Relaxed crystal structures

AuGaZrO4 (P4/nmm), relaxed in r2SCAN:
{"group": "P4/nmm", "origin": 2, "cell": {"a": 3.913, "c": 14.129}, "sites": [["Au", "2a", 0.75, 0.25, 0], ["Ga", "2c", 0.25, 0.25, 0.4526], ["Zr", "2c", 0.25, 0.25, 0.1908], ["O", "2b", 0.75, 0.25, 0.5], ["O", "2c", 0.25, 0.25, 0.3275], ["O", "4f", 0.75, 0.25, 0.1461]]}

AuGaZrO4 (P-1), relaxed in r2SCAN:
{"group": "P-1", "cell": {"a": 4.826, "b": 5.004, "c": 8.807, "alpha": 90.12, "beta": 104.43, "gamma": 84.71}, "sites": [["Au", "1b", 0, 0, 0.5], ["Au", "1h", 0.5, 0.5, 0.5], ["Zr", "2i", 0.0613, 0.7448, 0.1337], ["Ga", "2i", 0.5705, 0.2432, 0.152], ["O", "2i", 0.8445, 0.9806, 0.2658], ["O", "2i", 0.3987, 0.4984, 0.2642], ["O", "2i", 0.2663, 1.0484, 0.0616], ["O", "2i", 0.7914, 0.4464, 0.0622]]}

AuGaZrO4 (P-1), relaxed in r2SCAN:
{"group": "P-1", "cell": {"a": 5.952, "b": 5.435, "c": 22.286, "alpha": 91.7, "beta": 91.79, "gamma": 88.73}, "sites": [["Zr", "2i", 0.1609, 0.2452, 0.0004], ["Zr", "2i", 0.6737, 0.2545, 0.1026], ["Zr", "2i", 0.3484, 0.7576, 0.1112], ["Zr", "2i", 0.8738, 0.5409, 0.2214], ["Ga", "2i", 0.1002, 1.0334, 0.2259], ["Ga", "2i", 0.568, 1.0751, 0.2433], ["Ga", "2i", 0.1239, 0.7487, 0.5004], ["Ga", "2i", 0.6262, 0.7494, 0.5005], ["Au", "2i", 0.1185, 0.3863, 0.3603], ["Au", "2i", 0.6194, 0.4021, 0.3636], ["Au", "2i", 0.3535, 0.8963, 0.3648], ["Au", "2i", 0.8567, 0.894, 0.3616], ["O", "2i", 0.3748, 0.4174, 0.0629], ["O", "2i", 0.6124, 0.9175, 0.0581], ["O", "2i", 0.1179, 0.9274, 0.0496], ["O", "2i", 0.8839, 0.4264, 0.0461], ["O", "2i", 0.4532, 0.071, 0.1646], ["O", "2i", 0.6205, 0.5743, 0.1549], ["O", "2i", 0.1075, 0.7404, 0.1733], ["O", "2i", 0.9143, 0.2109, 0.1689], ["O", "2i", 0.1107, 0.3447, 0.2678], ["O", "2i", 0.6278, 0.3854, 0.2716], ["O", "2i", 0.3409, 0.9004, 0.2734], ["O", "2i", 0.8351, 0.8959, 0.2639], ["O", "2i", 0.1201, 0.4106, 0.4553], ["O", "2i", 0.6202, 0.4116, 0.4565], ["O", "2i", 0.3699, 0.9076, 0.4573], ["O", "2i", 0.8705, 0.908, 0.4563]]}

AuGaZrO4 (P31m), relaxed in r2SCAN:
{"group": "P31m", "cell": {"a": 5.303, "c": 32.485}, "sites": [["Au", "1a", 0, 0, 0], ["Au", "2b", "1/3", "2/3", 0.0014], ["Au", "3c", 0.3337, 0, 0.813], ["Au", "3c", 0.665, 0, 0.6251], ["Ga", "1a", 0, 0, 0.719], ["Ga", "2b", "1/3", "2/3", 0.7189], ["Ga", "3c", 0.3331, 0, 0.0946], ["Ga", "3c", 0.6662, 0, 0.9068], ["Zr", "1a", 0, 0, 0.1746], ["Zr", "1a", 0, 0, 0.3156], ["Zr", "1a", 0, 0, 0.4583], ["Zr", "2b", "1/3", "2/3", 0.2422], ["Zr", "2b", "1/3", "2/3", 0.3849], ["Zr", "2b", "1/3", "2/3", 0.5275], ["O", "1a", 0, 0, 0.0631], ["O", "1a", 0, 0, 0.9367], ["O", "2b", "1/3", "2/3", 0.0668], ["O", "2b", "1/3", "2/3", 0.9373], ["O", "3c", 0.3269, 0, 0.4915], ["O", "3c", 0.3321, 0, 0.3482], ["O", "3c", 0.3338, 0, 0.7492], ["O", "3c", 0.3337, 0, 0.8775], ["O", "3c", 0.3365, 0, 0.2054], ["O", "3c", 0.6327, 0, 0.5623], ["O", "3c", 0.6677, 0, 0.4167], ["O", "3c", 0.6681, 0, 0.6896], ["O", "3c", 0.6702, 0, 0.2738], ["O", "3c", 0.6943, 0, 0.1268]]}

AuGaZrO4 (P1), relaxed in r2SCAN:
{"group": "P1", "cell": {"a": 5.973, "b": 5.386, "c": 30.942, "alpha": 89.92, "beta": 89.74, "gamma": 89.47}, "sites": [["O", "1a", 0.615, 0.58, 0.9954], ["O", "1a", 0.3866, 0.0802, 0.9953], ["O", "1a", 0.8857, 0.0823, 0.0026], ["O", "1a", 0.1146, 0.5815, 0.0028], ["Zr", "1a", 0.1627, 0.243, 0.0368], ["Zr", "1a", 0.8336, 0.7492, 0.0364], ["O", "1a", 0.3682, 0.4049, 0.0828], ["O", "1a", 0.6081, 0.9126, 0.0805], ["O", "1a", 0.1126, 0.9216, 0.073], ["O", "1a", 0.8798, 0.4211, 0.0713], ["Zr", "1a", 0.6639, 0.247, 0.1118], ["Zr", "1a", 0.3361, 0.7377, 0.1157], ["O", "1a", 0.4305, 0.0495, 0.161], ["O", "1a", 0.5966, 0.5595, 0.1494], ["O", "1a", 0.0951, 0.702, 0.1605], ["O", "1a", 0.8961, 0.2032, 0.1585], ["Zr", "1a", 0.8375, 0.5224, 0.1982], ["Zr", "1a", 0.1219, 0.0245, 0.1999], ["Ga", "1a", 0.5784, 0.0374, 0.2191], ["O", "1a", 0.0788, 0.3421, 0.2333], ["O", "1a", 0.6025, 0.3562, 0.2359], ["O", "1a", 0.3432, 0.8655, 0.2408], ["O", "1a", 0.8359, 0.864, 0.2262], ["Au", "1a", 0.0836, 0.3572, 0.3015], ["Au", "1a", 0.5879, 0.3623, 0.3034], ["Au", "1a", 0.3336, 0.8574, 0.3063], ["O", "1a", 0.0797, 0.3608, 0.3686], ["O", "1a", 0.5785, 0.3613, 0.3695], ["O", "1a", 0.3284, 0.8636, 0.371], ["O", "1a", 0.8281, 0.8611, 0.3715], ["Ga", "1a", 0.0715, 0.6976, 0.4006], ["Ga", "1a", 0.5845, 0.6992, 0.4011], ["Ga", "1a", 0.8285, 0.1851, 0.4001], ["Ga", "1a", 0.3271, 0.2005, 0.4024], ["O", "1a", 0.8276, 0.5203, 0.433], ["O", "1a", 0.3264, 0.5337, 0.4323], ["O", "1a", 0.5734, 0.0345, 0.4338], ["O", "1a", 0.0803, 0.0352, 0.4336], ["Au", "1a", 0.825, 0.5289, 0.4998], ["Au", "1a", 0.325, 0.5345, 0.4996], ["Au", "1a", 0.574, 0.0342, 0.5005], ["Au", "1a", 0.0756, 0.0344, 0.5004], ["O", "1a", 0.8231, 0.5307, 0.5678], ["O", "1a", 0.3243, 0.5309, 0.5679], ["O", "1a", 0.5732, 0.0319, 0.5683], ["O", "1a", 0.0735, 0.0316, 0.5682], ["Ga", "1a", 0.5725, 0.6961, 0.5988], ["Ga", "1a", 0.0731, 0.6973, 0.5983], ["Ga", "1a", 0.3233, 0.1976, 0.5992], ["Ga", "1a", 0.8221, 0.1981, 0.5988], ["O", "1a", 0.5729, 0.3624, 0.6317], ["O", "1a", 0.0717, 0.3627, 0.6308], ["O", "1a", 0.8223, 0.8596, 0.6305], ["O", "1a", 0.3219, 0.8608, 0.631], ["Au", "1a", 0.5795, 0.3494, 0.6993], ["Au", "1a", 0.0795, 0.3637, 0.6973], ["Au", "1a", 0.8132, 0.8578, 0.6966], ["Au", "1a", 0.317, 0.8573, 0.6987], ["O", "1a", 0.5815, 0.3196, 0.7664], ["O", "1a", 0.0971, 0.357, 0.7641], ["O", "1a", 0.8062, 0.8689, 0.7629], ["O", "1a", 0.3048, 0.8697, 0.7698], ["Zr", "1a", 0.3497, 0.5178, 0.7991], ["Ga", "1a", 0.5736, 0.0121, 0.7964], ["Ga", "1a", 0.0391, 0.0457, 0.7837], ["O", "1a", 0.9422, 0.0524, 0.8414], ["O", "1a", 0.1041, 0.559, 0.8482], ["O", "1a", 0.5879, 0.7249, 0.8352], ["O", "1a", 0.4014, 0.197, 0.8384], ["Zr", "1a", 0.1664, 0.2446, 0.885], ["Zr", "1a", 0.8358, 0.7455, 0.8789], ["O", "1a", 0.8717, 0.4113, 0.9149], ["O", "1a", 0.1069, 0.9131, 0.9184], ["O", "1a", 0.6134, 0.9209, 0.9246], ["O", "1a", 0.3851, 0.4213, 0.9267], ["Zr", "1a", 0.6653, 0.2466, 0.9589], ["Zr", "1a", 0.3348, 0.751, 0.9596]]}

AuGaZrO4 (Cm), relaxed in r2SCAN:
{"group": "Cm", "cell": {"a": 5.33, "b": 9.227, "c": 11.114, "beta": 99.02}, "sites": [["Au", "2a", 0, 0, 0], ["Au", "4b", 0.0043, 0.3324, 0.0048], ["Ga", "2a", 0.4283, 0, 0.2798], ["Ga", "4b", 0.4292, 0.3334, 0.2797], ["Zr", "2a", 0.1732, 0, 0.5166], ["Zr", "4b", 0.2379, 0.333, 0.7148], ["O", "2a", 0.0672, 0, 0.1864], ["O", "2a", 0.5336, 0, 0.6086], ["O", "2a", 0.8216, 0, 0.3741], ["O", "2a", 0.9066, 0, 0.815], ["O", "4b", 0.0377, 0.1656, 0.608], ["O", "4b", 0.0682, 0.334, 0.1976], ["O", "4b", 0.2793, 0.1531, 0.3742], ["O", "4b", 0.4566, 0.1842, 0.8177]]}

AuGaZrO4 (P-1), relaxed in r2SCAN:
{"group": "P-1", "cell": {"a": 6.101, "b": 5.248, "c": 22.384, "alpha": 95.22, "beta": 88.51, "gamma": 92.49}, "sites": [["Zr", "2i", 0.1712, 0.244, -0.0037], ["Zr", "2i", 0.6582, 0.3073, 0.1086], ["Zr", "2i", 0.3179, 0.775, 0.1055], ["Ga", "2i", 0.9368, 0.4763, 0.2287], ["Ga", "2i", 0.1499, -0.0129, 0.2301], ["Zr", "2i", 0.6309, -0.0309, 0.2263], ["Ga", "2i", 0.1251, 0.7487, 0.5009], ["Ga", "2i", 0.6254, 0.7487, 0.5006], ["Au", "2i", 0.1394, 0.3608, 0.3605], ["Au", "2i", 0.643, 0.3664, 0.3612], ["Au", "2i", 0.3763, 0.8692, 0.3647], ["Au", "2i", 0.8811, 0.8622, 0.3632], ["O", "2i", 0.3791, 0.4271, 0.0602], ["O", "2i", 0.6058, 0.9409, 0.0588], ["O", "2i", 0.1091, 0.9372, 0.0486], ["O", "2i", 0.8864, 0.4399, 0.0496], ["O", "2i", 0.4042, 0.0941, 0.1649], ["O", "2i", 0.5973, 0.6442, 0.1577], ["O", "2i", 0.1028, 0.696, 0.1729], ["O", "2i", 0.8643, 0.1897, 0.1702], ["O", "2i", 0.1483, 0.3151, 0.2665], ["O", "2i", 0.6832, 0.3265, 0.2699], ["O", "2i", 0.3715, 0.857, 0.2733], ["O", "2i", 0.8941, 0.816, 0.2679], ["O", "2i", 0.1283, 0.4016, 0.4555], ["O", "2i", 0.6264, 0.4016, 0.4554], ["O", "2i", 0.3781, 0.8981, 0.4571], ["O", "2i", 0.8777, 0.9, 0.4567]]}

AuGaZrO4 (P-1), relaxed in r2SCAN:
{"group": "P-1", "cell": {"a": 6.018, "b": 5.649, "c": 11.352, "alpha": 82.89, "beta": 93.08, "gamma": 87.42}, "sites": [["Zr", "2i", 0.6538, 0.2475, 0.9878], ["Zr", "2i", 0.8816, 0.4765, 0.2173], ["Ga", "2i", 0.0889, 0.9615, 0.2394], ["Ga", "2i", 0.5742, 1.0018, 0.2698], ["Au", "2i", 0.1399, 0.2457, 0.4969], ["Au", "2i", 0.641, 0.2552, 0.4926], ["O", "2i", 0.4769, 0.0233, 0.1106], ["O", "2i", 0.6409, 0.5506, 0.078], ["O", "2i", 0.1114, 0.7098, 0.1369], ["O", "2i", 0.9127, 0.1782, 0.1219], ["O", "2i", 0.1102, 0.2477, 0.3151], ["O", "2i", 0.6325, 0.2978, 0.3109], ["O", "2i", 0.3498, 0.8217, 0.3273], ["O", "2i", 0.8367, 0.7982, 0.3097]]}

AuGaZrO4 (C2/c), relaxed in r2SCAN:
{"group": "C2/c", "cell": {"a": 22.444, "b": 9.033, "c": 5.357, "beta": 85.11}, "sites": [["Ga", "4e", 0, 0.0901, 0.25], ["Zr", "4e", 0, 0.2931, 0.75], ["Zr", "8f", 0.11, 0.3923, 0.2297], ["Ga", "8f", 0.1298, 0.0799, 0.8562], ["Au", "8f", 0.2525, 0.0822, 0.4945], ["Au", "4c", 0.25, 0.25, 0], ["O", "8f", 0.0461, 0.0805, 0.9014], ["O", "8f", 0.047, 0.2419, 0.4037], ["O", "8f", 0.0578, 0.425, 0.9054], ["O", "8f", 0.1581, 0.0803, 0.5268], ["O", "8f", 0.1577, 0.2378, 0.0236], ["O", "8f", 0.1559, 0.4338, 0.5271]]}

AuGaZrO4 (C2/c), relaxed in r2SCAN:
{"group": "C2/c", "cell": {"a": 22.563, "b": 9.469, "c": 5.264, "beta": 84.01}, "sites": [["Zr", "4e", 0, 0.1075, 0.25], ["Ga", "4e", 0, 0.3438, 0.75], ["Zr", "8f", 0.1086, 0.3965, 0.2309], ["Ga", "8f", 0.1346, 0.082, 0.8641], ["Au", "8f", 0.2552, 0.0797, 0.4921], ["Au", "4c", 0.25, 0.25, 0], ["O", "8f", 0.0529, 0.0583, 0.9186], ["O", "8f", 0.0421, 0.262, 0.4453], ["O", "8f", 0.0573, 0.4324, 0.9167], ["O", "8f", 0.1625, 0.0758, 0.5273], ["O", "8f", 0.1565, 0.2382, 0.0351], ["O", "8f", 0.1544, 0.4375, 0.5309]]}

AuGaZrO4 (C2/m), relaxed in r2SCAN:
{"group": "C2/m", "cell": {"a": 13.175, "b": 3.228, "c": 9.417, "beta": 86.12}, "sites": [["Ga", "4i", 0.0976, 0, 0.1298], ["Zr", "4i", 0.3653, 0, 0.2117], ["Au", "4i", 0.1595, 0, 0.4488], ["O", "4i", 0.2083, 0, 0.2378], ["O", "4i", 0.5289, 0, 0.1625], ["O", "4i", 0.8872, 0, 0.341], ["O", "4i", 0.8635, 0, 0.0624]]}

AuGaZrO4 (C2/c), relaxed in r2SCAN:
{"group": "C2/c", "cell": {"a": 23.185, "b": 9.635, "c": 5.282, "beta": 75.86}, "sites": [["Zr", "4e", 0, 0.1065, 0.25], ["Ga", "4e", 0, 0.4183, 0.25], ["Zr", "8f", 0.1109, 0.39, 0.4878], ["Ga", "8f", 0.1342, 0.0766, 0.7961], ["Au", "8f", 0.2558, 0.0777, -0.0104], ["Au", "4d", 0.25, 0.25, 0.5], ["O", "8f", 0.0535, 0.0485, 0.8937], ["O", "8f", 0.0472, 0.2703, 0.3556], ["O", "8f", 0.0524, 0.4494, 0.8642], ["O", "8f", 0.1635, 0.0747, 0.0879], ["O", "8f", 0.157, 0.2352, 0.6087], ["O", "8f", 0.154, 0.4406, 0.1179]]}

AuGaZrO4 (P2/c), relaxed in r2SCAN:
{"group": "P2/c", "cell": {"a": 11.332, "b": 9.032, "c": 5.361, "beta": 99.04}, "sites": [["Ga", "2e", 0, 0.0915, 0.25], ["Zr", "2e", 0, 0.2936, 0.75], ["Zr", "4g", 0.2215, 0.3933, 0.3432], ["Ga", "4g", 0.2578, 0.0806, 0.9912], ["Au", "2f", 0.5, 0.088, 0.75], ["Au", "2f", 0.5, 0.2448, 0.25], ["Au", "2f", 0.5, 0.4244, 0.75], ["O", "4g", 0.0911, 0.0811, 0.9492], ["O", "4g", 0.0944, 0.2431, 0.4516], ["O", "4g", 0.1167, 0.4247, 0.9632], ["O", "4g", 0.3126, 0.0806, 0.6893], ["O", "4g", 0.3156, 0.2383, 0.1844], ["O", "4g", 0.3154, 0.4352, 0.6838]]}

AuGaZrO4 (C2/c), relaxed in r2SCAN+rVV10:
{"group": "C2/c", "cell": {"a": 22.429, "b": 8.938, "c": 5.324, "beta": 85.3}, "sites": [["Ga", "4e", 0, 0.0895, 0.25], ["Zr", "4e", 0, 0.2969, 0.75], ["Zr", "8f", 0.1111, 0.3904, 0.2348], ["Ga", "8f", 0.1295, 0.0805, 0.8471], ["Au", "8f", 0.2519, 0.083, 0.4876], ["Au", "4c", 0.25, 0.25, 0], ["O", "8f", 0.0461, 0.0816, 0.9], ["O", "8f", 0.0472, 0.2413, 0.4057], ["O", "8f", 0.0581, 0.427, 0.9121], ["O", "8f", 0.1576, 0.0833, 0.5161], ["O", "8f", 0.158, 0.2372, 0.0195], ["O", "8f", 0.1566, 0.4322, 0.5358]]}

AuGaZrO4 (C2/m), relaxed in r2SCAN+rVV10:
{"group": "C2/m", "cell": {"a": 13.075, "b": 3.218, "c": 9.368, "beta": 87.2}, "sites": [["Ga", "4i", 0.0993, 0, 0.1279], ["Zr", "4i", 0.3676, 0, 0.2141], ["Au", "4i", 0.1586, 0, 0.4484], ["O", "4i", 0.2104, 0, 0.2392], ["O", "4i", 0.5305, 0, 0.161], ["O", "4i", 0.8925, 0, 0.3437], ["O", "4i", 0.8628, 0, 0.0641]]}

AuGaZrO4 (P-1), relaxed in r2SCAN:
{"group": "P-1", "cell": {"a": 5.356, "b": 9.052, "c": 11.722, "alpha": 74.97, "beta": 81.46, "gamma": 89.98}, "sites": [["Au", "2i", 0.252, 0.2437, 0.0044], ["Au", "2i", 0.2482, 0.9131, 0.9951], ["Au", "2i", 0.2489, 0.579, 0.0004], ["Ga", "2i", 0.0107, 0.3297, 0.7595], ["Ga", "2i", 0.2496, 0.5905, 0.5001], ["Ga", "2i", 0.4908, 0.5067, 0.2415], ["Zr", "2i", 0.1604, 0.8191, 0.7198], ["Zr", "2i", 0.2505, 0.2072, 0.4999], ["Zr", "2i", 0.3394, 0.9659, 0.2793], ["O", "2i", 0.0376, 0.037, 0.6157], ["O", "2i", 0.0491, 0.7109, 0.594], ["O", "2i", 0.0513, 0.3879, 0.5921], ["O", "2i", 0.182, 0.1693, 0.1876], ["O", "2i", 0.1817, 0.8475, 0.1814], ["O", "2i", 0.188, 0.5273, 0.1869], ["O", "2i", 0.3113, 0.3149, 0.8163], ["O", "2i", 0.3149, 0.6317, 0.8155], ["O", "2i", 0.318, 0.9606, 0.8121], ["O", "2i", 0.449, 0.4499, 0.4085], ["O", "2i", 0.4507, 0.7734, 0.4054], ["O", "2i", 0.4624, 0.1141, 0.3841]]}

AuGaZrO4 (C2/m), relaxed in r2SCAN:
{"group": "C2/m", "cell": {"a": 80.08, "b": 3.177, "c": 6.933, "beta": 87.63}, "sites": [["Zr", "2a", 0, 0, 0], ["Zr", "2d", 0, 0.5, 0.5], ["Zr", "4i", 0.0432, 0, 0.4813], ["Zr", "4i", 0.5435, 0, 0.9804], ["Zr", "4i", 0.087, 0, 0.9659], ["Zr", "4i", 0.5864, 0, 0.4606], ["Ga", "4i", 0.1235, 0, 0.2602], ["Ga", "4i", 0.6514, 0, 0.4429], ["Ga", "4i", 0.1798, 0, 0.5968], ["Ga", "4i", 0.7079, 0, 0.7584], ["Ga", "4i", 0.236, 0, 0.9193], ["Au", "4i", 0.1249, 0, 0.7732], ["Au", "4i", 0.6516, 0, 0.9424], ["Au", "4i", 0.1797, 0, 0.0968], ["Au", "4i", 0.7079, 0, 0.258], ["Au", "4i", 0.236, 0, 0.4195], ["O", "4i", 0.4998, 0, 0.196], ["O", "4i", 0.017, 0, 0.4896], ["O", "4i", 0.0264, 0, 0.991], ["O", "4i", 0.5438, 0, 0.2855], ["O", "4i", 0.5429, 0, 0.6753], ["O", "4i", 0.0603, 0, 0.9637], ["O", "4i", 0.0699, 0, 0.4812], ["O", "4i", 0.5882, 0, 0.7643], ["O", "4i", 0.5841, 0, 0.1596], ["O", "4i", 0.1038, 0, 0.4161], ["O", "4i", 0.1121, 0, 0.0304], ["O", "4i", 0.1371, 0, 0.5077], ["O", "4i", 0.6371, 0, 0.2134], ["O", "4i", 0.6649, 0, 0.6712], ["O", "4i", 0.1927, 0, 0.8306], ["O", "4i", 0.7208, 0, -0.009], ["O", "4i", 0.2489, 0, 0.1523], ["O", "4i", 0.1668, 0, 0.3627], ["O", "4i", 0.695, 0, 0.525], ["O", "4i", 0.2231, 0, 0.6865]]}
